Relaxed surfaces of CoNi5S4 (C2)

Miller indices refer to the conventional cell with roughly a = 9.8 Å, b = 5.6 Å, c = 5.7 Å, beta = 125.8°. A slab's termination, or an adsorbate's site, needn't be the most stable one. Unless it was free, the lattice is the bulk crystal's, which may come from another functional.

A (100) slab (3 Co, 15 Ni and 12 S atoms), relaxed in PBEsol:
30
Lattice="5.6253 0 0 0 5.6527 0 0 0 24.0881" pbc="T T F"
S 5.592 1.428 7.027
S 2.824 4.31 7.012
Ni 1.975 0.651 7.128
Ni 4.805 3.448 7.13
Co 4.239 0.003 8.003
Ni 1.452 2.841 7.991
S 2.865 1.397 9.004
S 5.616 4.286 9.003
Ni 4.957 2.089 9.111
Ni 2.116 4.905 9.099
Ni 2.127 0.775 11
Ni 4.909 3.62 11.002
S 0.051 1.503 11.089
S 2.805 4.274 11.082
Ni 4.277 0.084 12.044
Co 1.433 2.91 12.044
S 2.805 1.546 13.006
S 0.051 4.317 12.999
Ni 4.909 2.2 13.086
Ni 2.127 5.045 13.088
Ni 2.116 0.915 14.989
Ni 4.957 3.731 14.977
S 5.616 1.534 15.085
S 2.865 4.423 15.084
Co 4.239 0.165 16.085
Ni 1.452 2.979 16.097
Ni 4.805 2.372 16.958
Ni 1.975 5.169 16.96
S 2.824 1.51 17.076
S 5.592 4.392 17.061

A (11-1) slab (3 Co, 15 Ni and 12 S atoms), relaxed in PBEsol with the first 10 atoms held:
30
Lattice="5.6072 0 0 -0.0204 5.6908 0 0 0 24.0545" pbc="T T F"
Ni 0.639 2.227 10.997
S 4.143 2.935 10.998
Ni 3.425 5.068 11.031
S 1.349 0.091 11.079
Ni 2.805 1.512 12.03
Ni 5.577 4.332 12.039
S 4.202 0.105 13.028
Co 0.645 0.804 13.035
S 1.332 2.892 13.027
Ni 3.423 3.634 13.058
S 1.328 0.123 6.985
S 4.139 2.946 7.038
Ni 3.294 4.958 7.11
Ni 0.538 2.134 7.162
Ni 2.793 1.457 8.013
Ni -0.003 4.334 7.992
S 4.163 0.001 9.033
S 1.414 2.916 9.039
Ni 0.663 0.709 9.101
Co 3.474 3.583 9.065
S 1.312 0.135 14.989
Ni 0.613 2.308 14.987
Ni 3.411 5.143 14.963
S 4.113 2.97 15.069
Ni 2.738 1.503 16.074
Ni 5.55 4.398 16.055
Ni 0.437 0.921 16.921
Co 3.287 3.72 16.883
S 4.077 0.023 17.076
S 1.315 2.931 17.054

A (40-1) slab (5 Co, 25 Ni and 20 S atoms), relaxed in PBEsol with the first 18 atoms held:
50
Lattice="5.6253 0 0 -2.8127 9.3 0 0 0 26.2224" pbc="T T F"
S 0.027 8.453 11.017
Ni -1.368 6.749 11.282
S 0.027 5.044 11.548
Ni 2.078 1.085 11.874
Ni 2.109 5.679 11.917
S -0.029 1.653 12.208
Co 4.226 0 12.498
S 2.784 7.647 12.789
Ni -0.704 3.621 13.08
Ni -0.734 8.215 13.123
S 2.84 4.256 13.449
Ni 1.445 2.551 13.714
S 2.84 0.847 13.98
Ni 4.921 1.481 14.349
Ni 2.078 6.188 14.305
S -0.029 6.756 14.64
Co -1.399 5.103 14.93
S -0.029 3.45 15.221
S 2.659 1.039 7.168
Co -1.463 8.658 7.586
S -0.387 6.893 7.671
Ni 0.998 8.691 7.992
Ni 1.939 2.635 8.323
S -0.041 3.396 8.55
Ni 1.381 6.438 8.648
Ni 4.215 1.676 8.749
S 2.765 9.224 9.066
Ni -0.707 5.352 9.309
Ni 2.102 0.549 9.532
S 2.908 5.76 9.853
Co 1.414 4.231 10.029
S 2.767 2.551 10.356
Ni -0.73 3.127 10.648
Ni 2.082 7.801 10.589
Ni 2.055 4.01 15.583
Ni -0.719 8.686 15.555
S 0.007 0.091 15.891
Ni 1.428 7.666 16.197
S 2.959 6.161 16.343
Ni 4.853 2.103 16.757
Ni -0.647 6.493 16.949
S 2.691 2.51 17.036
Co 1.369 0.858 17.422
Ni 3.805 4.311 17.356
Ni 1.466 5.396 17.546
S -0.095 8.487 17.704
Ni 1.872 9.269 17.885
Ni 0.915 3.133 18.204
S -0.226 4.893 18.683
S 0.1 1.354 19.061

A (10-1) slab (8 Co, 40 Ni and 32 S atoms), relaxed in PBEsol with the first 28 atoms held:
80
Lattice="9.7826 0 0 3.3131 9.2045 0 0 0 25.3229" pbc="T T F"
S 5.599 0.533 11.223
S 2.422 1.669 11.217
S 2.364 5.135 11.223
S 8.969 6.271 11.217
S 8.904 2.787 11.28
S 5.662 4.015 11.274
S 5.669 7.389 11.28
S 12.209 8.617 11.274
Ni 6.815 2.25 11.929
Ni 10.104 4.525 11.947
Ni 3.581 6.852 11.929
Ni 6.87 9.127 11.947
Co 8.881 1.077 12.661
Ni 2.391 3.352 12.661
Co 5.646 5.679 12.661
Ni 8.938 7.955 12.661
Ni 5.223 1.094 13.376
Ni 8.477 3.418 13.393
Ni 11.771 5.696 13.376
Ni 5.243 8.02 13.393
S 0.659 0.499 14.049
S 7.265 1.635 14.043
S 7.207 5.101 14.049
S 4.03 6.237 14.043
S 3.964 2.753 14.106
S 10.505 3.981 14.1
S 10.512 7.355 14.106
S 7.27 8.583 14.1
S 10.722 3.613 7.633
S 4.277 5.947 7.632
S 7.291 1.693 8.292
S 7.219 5.109 8.29
S 10.448 7.378 8.28
S 0.777 0.381 8.366
Co 9.327 2.163 8.436
Ni 2.78 4.439 8.381
S 7.221 8.644 8.413
S 4.121 2.686 8.455
Ni 2.633 6.797 8.526
Ni 5.983 0.013 8.596
Ni 5.967 6.904 8.628
Ni 9.179 4.517 8.687
Ni 2.005 2.167 8.93
Ni 5.251 4.498 9.014
Ni 8.466 6.885 9.028
Ni 11.773 9.134 8.967
Co 4.023 1.057 9.827
Ni 7.349 3.324 9.783
Co 10.655 5.834 9.877
Ni 4.134 8.038 9.876
Ni 10.151 1.163 10.538
Ni 3.606 3.442 10.548
Ni 6.926 5.683 10.554
Ni 10.182 8.093 10.598
Ni 5.189 4.404 14.687
Ni 1.808 2.237 14.824
Ni 8.42 6.858 14.832
Ni 11.727 9.079 14.843
Co 3.945 1.108 15.515
Ni 7.237 3.282 15.455
Co 10.49 5.685 15.463
Ni 4.255 8.091 15.588
Ni 9.58 3.608 16.094
Ni 3.486 3.419 16.232
Ni 6.756 5.48 16.266
Ni 9.866 8.402 16.328
Ni 9.924 1.112 16.447
Co 4.216 5.756 16.384
Ni 12.053 7.132 16.401
S 8.869 5.636 16.822
Ni 6.215 1.721 16.869
S 5.516 3.794 16.887
S 2.23 5.101 16.943
S 2.136 1.892 16.965
Ni 5.994 9.096 17.142
Ni 7.714 7.403 17.195
S 11.744 8.971 17.207
S 8.308 2.391 17.256
S 5.525 7.083 17.28
S 4.873 0.212 17.361
